Relaxed structures from a DFT study of a vacancy of Si in free-standing monolayer MoSi2N4

They can include metastable forms and reference structures, such as a clean host or a free molecule. Learned potentials proposed many of the starting structures, and made any amorphous part.

A slab (Mo36N144Si71, charge -1, net moment 1 μB), relaxed in rev-vdW-DF2:
251
Lattice="17.4158 0 0 -8.7079 15.0825 0 0 0 23" pbc="T T F"
N 1.455 0.836 7.936
N 4.351 0.838 7.947
N 7.255 0.838 7.937
N 10.161 0.838 7.937
N 13.064 0.838 7.947
N 15.961 0.836 7.936
N 2.898 3.349 7.949
N 14.517 3.349 7.949
N 0 3.356 7.936
N 5.802 3.351 7.938
N 8.708 3.351 7.93
N 11.614 3.351 7.938
N -1.45 5.863 7.947
N 1.45 5.863 7.947
N 4.351 5.863 7.938
N 7.256 5.865 7.927
N 10.16 5.865 7.927
N 13.065 5.863 7.938
N -2.902 8.378 7.937
N 0 8.378 7.94
N 2.902 8.378 7.937
N 5.805 8.38 7.93
N 8.708 8.38 7.927
N 11.611 8.38 7.93
N -4.355 10.895 7.937
N -1.452 10.893 7.937
N 1.451 10.893 7.937
N 4.355 10.895 7.937
N 7.257 10.897 7.938
N 10.158 10.897 7.938
N -5.807 13.409 7.946
N -2.904 13.408 7.939
N 0 13.407 7.937
N 2.904 13.408 7.939
N 5.807 13.409 7.946
N 8.708 13.412 7.949
Si 0 1.676 8.433
Si 5.803 1.676 8.449
Si 8.708 1.676 8.441
Si 11.612 1.676 8.449
Si 7.256 4.189 8.439
Si 10.16 4.189 8.439
Si -2.901 6.702 8.45
Si 2.901 6.702 8.45
Si 5.804 6.703 8.439
Si 8.708 6.704 8.434
Si 11.611 6.703 8.439
Si -4.354 9.217 8.442
Si -1.451 9.217 8.447
Si 1.451 9.217 8.447
Si 4.354 9.217 8.441
Si 7.257 9.218 8.439
Si 10.159 9.218 8.439
Si -5.806 11.733 8.449
Si -2.903 11.732 8.447
Si 0 11.731 8.446
Si 2.903 11.732 8.446
Si 5.806 11.733 8.449
Si -1.452 14.245 8.446
Si 1.452 14.245 8.446
Si 2.9 1.674 8.46
Si 14.516 1.674 8.46
Si -1.448 4.188 8.461
Si 1.448 4.188 8.46
Si 4.35 4.188 8.451
Si 13.065 4.188 8.451
Si 0 6.703 8.455
Si 8.708 11.735 8.451
Si -7.256 14.248 8.46
Si -4.355 14.245 8.455
Si 4.355 14.245 8.455
Si 7.256 14.248 8.46
N 0 1.676 10.165
N 2.902 1.671 10.202
N 5.804 1.673 10.189
N 8.708 1.674 10.18
N 11.612 1.673 10.189
N 14.514 1.671 10.202
N -1.446 4.192 10.203
N 1.446 4.192 10.203
N 4.347 4.186 10.191
N 7.255 4.189 10.177
N 10.16 4.189 10.177
N 13.069 4.186 10.191
N -2.9 6.703 10.19
N 0 6.707 10.195
N 2.9 6.703 10.19
N 5.804 6.703 10.177
N 8.708 6.704 10.174
N 11.612 6.703 10.178
N -4.352 9.218 10.18
N -1.45 9.219 10.186
N 1.45 9.219 10.186
N 4.352 9.218 10.18
N 7.257 9.219 10.177
N 10.159 9.219 10.177
N -5.804 11.734 10.189
N -2.9 11.731 10.186
N 0 11.731 10.186
N 2.9 11.731 10.186
N 5.804 11.734 10.189
N 8.708 11.739 10.191
N -7.252 14.248 10.202
N -4.351 14.243 10.194
N -1.45 14.243 10.186
N 1.45 14.243 10.186
N 4.351 14.243 10.194
N 7.252 14.248 10.202
Mo 8.708 -0.001 11.429
Mo 4.353 2.507 11.438
Mo 7.259 2.514 11.424
Mo 10.157 2.514 11.424
Mo 13.063 2.507 11.438
Mo -2.897 5.03 11.439
Mo 0 5.034 11.448
Mo 2.897 5.03 11.439
Mo 5.802 5.026 11.424
Mo 8.708 5.028 11.42
Mo 11.614 5.026 11.424
Mo -4.355 7.543 11.424
Mo -1.451 7.545 11.435
Mo 1.451 7.545 11.435
Mo 4.355 7.543 11.424
Mo 7.257 7.541 11.42
Mo 10.159 7.541 11.42
Mo -5.805 10.053 11.424
Mo -2.901 10.056 11.43
Mo 0 10.057 11.432
Mo 2.901 10.056 11.43
Mo 5.805 10.053 11.423
Mo 8.708 10.059 11.424
Mo -7.251 12.573 11.438
Mo -4.351 12.568 11.435
Mo -1.45 12.568 11.432
Mo 1.45 12.568 11.432
Mo 4.351 12.568 11.434
Mo 7.251 12.573 11.438
Mo -5.8 15.08 11.447
Mo -2.9 15.081 11.434
Mo 2.9 15.08 11.434
Mo 5.8 15.08 11.447
Mo 0 0.015 11.451
Mo -1.438 2.506 11.452
Mo 1.438 2.506 11.452
N 0 1.675 12.563
N 2.907 1.668 12.686
N 5.816 1.679 12.669
N 8.708 1.679 12.668
N 11.6 1.679 12.669
N 14.509 1.668 12.686
N -1.446 4.197 12.686
N 1.446 4.197 12.686
N 4.356 4.191 12.671
N 7.259 4.192 12.665
N 10.157 4.192 12.665
N 13.06 4.191 12.671
N -2.91 6.711 12.669
N 0 6.712 12.682
N 2.91 6.711 12.669
N 5.808 6.704 12.665
N 8.708 6.704 12.663
N 11.608 6.704 12.665
N -4.357 9.216 12.668
N -1.452 9.221 12.677
N 1.452 9.221 12.677
N 4.357 9.216 12.668
N 7.257 9.215 12.665
N 10.158 9.215 12.665
N -5.802 11.721 12.669
N -2.9 11.729 12.677
N 0 11.731 12.677
N 2.9 11.729 12.677
N 5.802 11.721 12.669
N 8.708 11.729 12.671
N -7.248 14.245 12.685
N -4.347 14.241 12.682
N -1.448 14.244 12.677
N 1.448 14.244 12.677
N 4.347 14.241 12.682
N 7.248 14.245 12.685
Si 5.805 1.678 14.42
Si 8.708 1.677 14.414
Si 11.61 1.678 14.42
Si 4.339 4.181 14.424
Si 7.255 4.191 14.411
Si 10.161 4.191 14.411
Si 13.077 4.181 14.424
Si -2.904 6.703 14.421
Si 0 6.681 14.441
Si 2.904 6.703 14.42
Si 5.805 6.702 14.411
Si 8.708 6.704 14.408
Si 11.611 6.701 14.411
Si -4.355 9.217 14.414
Si -1.45 9.213 14.424
Si 1.45 9.213 14.424
Si 4.355 9.217 14.414
Si 7.258 9.219 14.411
Si 10.157 9.219 14.411
Si -5.807 11.73 14.42
Si -2.906 11.734 14.424
Si 0 11.731 14.424
Si 2.906 11.734 14.424
Si 5.807 11.73 14.42
Si 8.708 11.749 14.424
Si -1.456 14.246 14.424
Si 1.455 14.246 14.424
Si -4.374 14.256 14.441
Si 4.374 14.256 14.441
Si 2.848 1.654 14.48
Si 14.568 1.653 14.48
Si -1.405 4.154 14.481
Si 1.405 4.154 14.481
Si -7.265 14.304 14.48
Si 7.264 14.303 14.48
N 4.386 0.847 14.915
N 7.265 0.841 14.915
N 10.151 0.841 14.915
N 13.03 0.847 14.915
N 2.912 3.358 14.918
N 5.812 3.358 14.91
N 8.708 3.355 14.91
N 11.604 3.358 14.91
N 14.504 3.357 14.918
N -1.475 5.889 14.915
N 1.475 5.889 14.915
N 4.362 5.868 14.91
N 7.26 5.867 14.91
N 10.156 5.867 14.91
N 13.054 5.868 14.91
N -2.909 8.385 14.915
N 0 8.379 14.921
N 2.909 8.385 14.915
N 5.808 8.378 14.91
N 8.708 8.376 14.91
N 11.608 8.378 14.91
N -4.353 10.885 14.915
N -1.452 10.893 14.922
N 1.452 10.893 14.922
N 4.353 10.885 14.915
N 7.259 10.885 14.91
N 10.157 10.885 14.91
N -5.798 13.375 14.915
N -2.903 13.407 14.921
N 0 13.407 14.922
N 2.903 13.407 14.921
N 5.797 13.375 14.915
N 8.708 13.396 14.917
N 1.586 0.761 15.071
N 15.83 0.761 15.07
N 0 3.509 15.073

A slab (Mo36N144Si71, charge -2), relaxed in rev-vdW-DF2:
251
Lattice="17.4158 0 0 -8.7079 15.0825 0 0 0 23" pbc="T T F"
N 1.454 0.836 7.936
N 4.351 0.838 7.943
N 7.254 0.838 7.931
N 10.161 0.838 7.931
N 13.065 0.838 7.943
N 15.962 0.836 7.936
N 2.898 3.349 7.947
N 14.518 3.349 7.947
N 0 3.355 7.936
N 5.801 3.35 7.933
N 8.708 3.351 7.924
N 11.615 3.35 7.933
N -1.45 5.862 7.943
N 1.45 5.862 7.943
N 4.351 5.862 7.933
N 7.255 5.865 7.92
N 10.16 5.865 7.92
N 13.065 5.862 7.933
N -2.901 8.377 7.931
N 0 8.377 7.935
N 2.901 8.377 7.931
N 5.805 8.38 7.923
N 8.708 8.381 7.92
N 11.611 8.38 7.923
N -4.355 10.895 7.931
N -1.452 10.893 7.932
N 1.452 10.893 7.932
N 4.355 10.895 7.931
N 7.258 10.897 7.933
N 10.158 10.897 7.933
N -5.807 13.41 7.943
N -2.905 13.408 7.935
N 0 13.407 7.932
N 2.905 13.408 7.935
N 5.807 13.41 7.943
N 8.708 13.413 7.947
Si 0 1.676 8.444
Si 8.708 1.675 8.442
Si 7.255 4.189 8.439
Si 10.161 4.189 8.439
Si 5.804 6.702 8.439
Si 8.708 6.703 8.434
Si 11.612 6.702 8.439
Si -4.353 9.217 8.442
Si -1.451 9.216 8.449
Si 1.451 9.216 8.449
Si 4.353 9.217 8.442
Si 7.257 9.219 8.439
Si 10.159 9.219 8.439
Si -2.903 11.732 8.449
Si 0 11.731 8.448
Si 2.903 11.732 8.449
Si -1.452 14.245 8.449
Si 1.452 14.245 8.449
Si 2.899 1.674 8.468
Si 5.803 1.675 8.452
Si 11.613 1.675 8.452
Si 14.517 1.674 8.468
Si -1.448 4.187 8.468
Si 1.448 4.187 8.468
Si 4.349 4.187 8.456
Si 13.067 4.187 8.455
Si -2.901 6.702 8.452
Si 0 6.701 8.459
Si 2.901 6.701 8.452
Si -5.806 11.734 8.452
Si 5.806 11.734 8.452
Si 8.708 11.736 8.455
Si -7.257 14.249 8.468
Si -4.356 14.246 8.46
Si 4.355 14.246 8.459
Si 7.257 14.249 8.468
N 0 1.676 10.171
N 2.902 1.67 10.206
N 5.804 1.672 10.188
N 8.708 1.673 10.178
N 11.612 1.672 10.188
N 14.514 1.67 10.206
N -1.446 4.192 10.206
N 1.446 4.192 10.206
N 4.345 4.184 10.192
N 7.255 4.189 10.174
N 10.161 4.189 10.174
N 13.071 4.185 10.192
N -2.898 6.704 10.188
N 0 6.706 10.195
N 2.898 6.704 10.188
N 5.804 6.702 10.174
N 8.708 6.703 10.17
N 11.612 6.702 10.174
N -4.351 9.219 10.178
N -1.449 9.219 10.185
N 1.449 9.219 10.185
N 4.351 9.219 10.178
N 7.257 9.219 10.174
N 10.159 9.219 10.174
N -5.803 11.734 10.188
N -2.9 11.731 10.185
N 0 11.731 10.185
N 2.9 11.731 10.185
N 5.803 11.734 10.188
N 8.708 11.741 10.192
N -7.252 14.248 10.206
N -4.352 14.243 10.195
N -1.451 14.242 10.185
N 1.45 14.242 10.185
N 4.351 14.243 10.195
N 7.252 14.248 10.206
Mo 4.353 2.505 11.441
Mo 7.259 2.514 11.421
Mo 10.157 2.514 11.421
Mo 13.063 2.505 11.441
Mo -2.894 5.031 11.441
Mo 2.895 5.03 11.441
Mo 5.802 5.025 11.423
Mo 8.708 5.028 11.417
Mo 11.614 5.025 11.422
Mo -4.355 7.543 11.421
Mo -1.45 7.545 11.435
Mo 1.451 7.545 11.435
Mo 4.355 7.543 11.421
Mo 7.257 7.541 11.417
Mo 10.159 7.541 11.417
Mo -5.805 10.053 11.421
Mo -2.901 10.056 11.429
Mo 0 10.057 11.432
Mo 2.901 10.056 11.429
Mo 5.805 10.053 11.421
Mo 8.708 10.059 11.422
Mo -7.25 12.574 11.441
Mo -4.35 12.568 11.435
Mo -1.45 12.568 11.432
Mo 1.45 12.568 11.432
Mo 4.35 12.568 11.435
Mo 7.25 12.574 11.441
Mo -2.9 15.08 11.435
Mo 0 15.081 11.429
Mo 2.9 15.08 11.435
Mo 0 0.014 11.46
Mo -1.439 2.507 11.46
Mo 1.439 2.507 11.459
Mo 0 5.033 11.452
Mo -5.8 15.08 11.452
Mo 5.8 15.08 11.452
N 0 1.676 12.57
N 2.91 1.669 12.691
N 5.819 1.679 12.668
N 8.708 1.68 12.666
N 11.597 1.679 12.668
N 14.506 1.669 12.691
N -1.449 4.199 12.691
N 1.449 4.199 12.691
N 4.356 4.191 12.672
N 7.259 4.192 12.663
N 10.157 4.192 12.662
N 13.06 4.191 12.672
N -2.912 6.714 12.668
N 0 6.712 12.685
N 2.912 6.714 12.668
N 5.809 6.704 12.662
N 8.708 6.703 12.66
N 11.607 6.704 12.662
N -4.357 9.215 12.666
N -1.452 9.221 12.677
N 1.452 9.221 12.677
N 4.357 9.215 12.666
N 7.258 9.214 12.662
N 10.158 9.214 12.662
N -5.801 11.718 12.668
N -2.9 11.728 12.677
N 0 11.731 12.678
N 2.9 11.728 12.677
N 5.801 11.718 12.668
N 8.708 11.729 12.672
N -7.247 14.241 12.691
N -4.346 14.24 12.685
N -1.448 14.243 12.677
N 1.448 14.243 12.677
N 4.346 14.24 12.685
N 7.247 14.242 12.691
Si 5.805 1.677 14.419
Si 8.708 1.677 14.411
Si 11.61 1.677 14.419
Si 4.332 4.177 14.425
Si 7.253 4.19 14.407
Si 10.163 4.19 14.407
Si 13.084 4.177 14.425
Si -2.903 6.703 14.419
Si 0 6.673 14.446
Si 2.903 6.703 14.419
Si 5.804 6.7 14.407
Si 8.708 6.703 14.404
Si 11.612 6.7 14.407
Si -4.355 9.217 14.41
Si -1.45 9.212 14.424
Si 1.45 9.211 14.424
Si 4.355 9.217 14.41
Si 7.259 9.22 14.407
Si 10.157 9.22 14.407
Si -5.806 11.731 14.419
Si -2.907 11.735 14.424
Si 0 11.731 14.423
Si 2.907 11.735 14.424
Si 5.806 11.73 14.419
Si 8.708 11.756 14.425
Si -1.457 14.246 14.424
Si 1.457 14.246 14.424
Si -4.38 14.26 14.447
Si 4.38 14.26 14.447
Si 2.833 1.643 14.502
Si 14.583 1.643 14.502
Si -1.388 4.145 14.502
Si 1.388 4.145 14.502
Si -7.264 14.322 14.502
Si 7.263 14.321 14.502
N 4.396 0.848 14.921
N 7.268 0.841 14.917
N 10.148 0.841 14.918
N 13.019 0.848 14.921
N 2.913 3.357 14.926
N 5.813 3.359 14.912
N 8.708 3.356 14.91
N 11.603 3.359 14.912
N 14.503 3.357 14.926
N -1.481 5.896 14.92
N 1.481 5.897 14.921
N 4.364 5.868 14.912
N 7.26 5.867 14.91
N 10.156 5.867 14.91
N 13.052 5.869 14.911
N -2.911 8.387 14.917
N 0 8.38 14.925
N 2.911 8.387 14.917
N 5.809 8.377 14.91
N 8.708 8.375 14.91
N 11.607 8.377 14.91
N -4.352 10.882 14.917
N -1.452 10.893 14.925
N 1.451 10.893 14.925
N 4.352 10.882 14.917
N 7.259 10.883 14.911
N 10.157 10.883 14.911
N -5.793 13.365 14.92
N -2.902 13.406 14.925
N 0 13.407 14.925
N 2.902 13.406 14.925
N 5.793 13.365 14.921
N 8.708 13.395 14.926
N 1.589 0.759 15.08
N 15.828 0.759 15.08
N 0 3.51 15.079
